Relaxed surfaces of IrLiGa2 (Fm-3m)

Miller indices refer to the conventional cell with roughly a = 6.0 Å. A slab's termination, or an adsorbate's site, needn't be the most stable one. Unless it was free, the lattice is the bulk crystal's, which may come from another functional.

A (110) slab (8 Ga, 4 Ir and 4 Li atoms), relaxed in RPBE:
16
Lattice="4.3428 0 0 0 6.1417 0 0 0 20.8343" pbc="T T F"
Li 0 3.071 6.86
Ga 2.171 1.417 7.111
Ga 2.171 4.725 7.111
Ir 0 0 7.302
Ga 0 1.567 9.292
Ga 0 4.575 9.292
Li 2.171 0 9.399
Ir 2.171 3.071 9.397
Ir 0 0 11.437
Li 0 3.071 11.435
Ga 2.171 1.504 11.542
Ga 2.171 4.638 11.542
Ir 2.171 3.071 13.532
Ga 0 1.654 13.723
Ga 0 4.488 13.723
Li 2.171 0 13.974

A (110) slab with H added as an adsorbate (16 Ga, 1 H, 8 Ir and 8 Li atoms), relaxed in RPBE with the first 16 atoms held:
33
Lattice="4.3428 6.1417 0 -4.3428 6.1417 0 0 0 20.8343" pbc="T T F"
Li 0 3.071 5.61
Li 0 9.213 5.61
Ga -2.171 4.725 5.861
Ga 2.171 4.725 5.861
Ga -2.171 7.559 5.861
Ga 2.171 7.559 5.861
Ir 0 0 6.052
Ir 0 6.142 6.052
Ga 0 1.567 8.042
Ga 0 4.575 8.042
Ga 0 7.708 8.042
Ga 0 10.717 8.042
Ir -2.171 3.071 8.147
Ir 2.171 3.071 8.147
Li -2.171 6.142 8.149
Li 2.171 6.142 8.149
Ir 0.001 6.141 10.145
Ir 4.342 6.141 10.145
Li 0.014 3.07 10.214
Li -0.014 9.211 10.214
Ga -2.171 4.648 10.299
Ga 2.171 4.644 10.335
Ga -2.171 7.639 10.332
Ga 2.171 7.636 10.3
Ir -2.171 3.073 12.27
Ir -2.171 9.21 12.397
Ga -0.011 1.634 12.49
Ga -0.011 4.507 12.49
Ga 0.011 7.776 12.49
Ga 0.011 10.649 12.49
Li 2.171 6.12 12.845
Li -2.171 6.17 12.838
H -2.171 9.202 14.026

A (110) slab with H added as an adsorbate (16 Ga, 1 H, 8 Ir and 8 Li atoms), relaxed in RPBE with the first 16 atoms held:
33
Lattice="4.3428 6.1417 0 -4.3428 6.1417 0 0 0 20.8343" pbc="T T F"
Li 0 3.071 5.61
Li 0 9.213 5.61
Ga -2.171 4.725 5.861
Ga 2.171 4.725 5.861
Ga -2.171 7.559 5.861
Ga 2.171 7.559 5.861
Ir 0 0 6.052
Ir 0 6.142 6.052
Ga 0 1.567 8.042
Ga 0 4.575 8.042
Ga 0 7.708 8.042
Ga 0 10.717 8.042
Ir -2.171 3.071 8.147
Ir 2.171 3.071 8.147
Li -2.171 6.142 8.149
Li 2.171 6.142 8.149
Ir -0.002 6.141 10.107
Ir 4.34 6.141 10.12
Li -0.003 3.042 10.207
Li -0.003 9.236 10.212
Ga -2.167 4.662 10.34
Ga 2.162 4.662 10.34
Ga -2.165 7.621 10.348
Ga 2.16 7.621 10.348
Ir -2.176 3.076 12.31
Ir 2.166 3.077 12.31
Ga -0.005 4.491 12.442
Ga -0.004 1.567 12.515
Ga -0.005 7.807 12.466
Ga -0.004 10.73 12.504
Li -2.094 6.148 13.091
Li 2.085 6.148 13.084
H -0.007 6.181 13.501
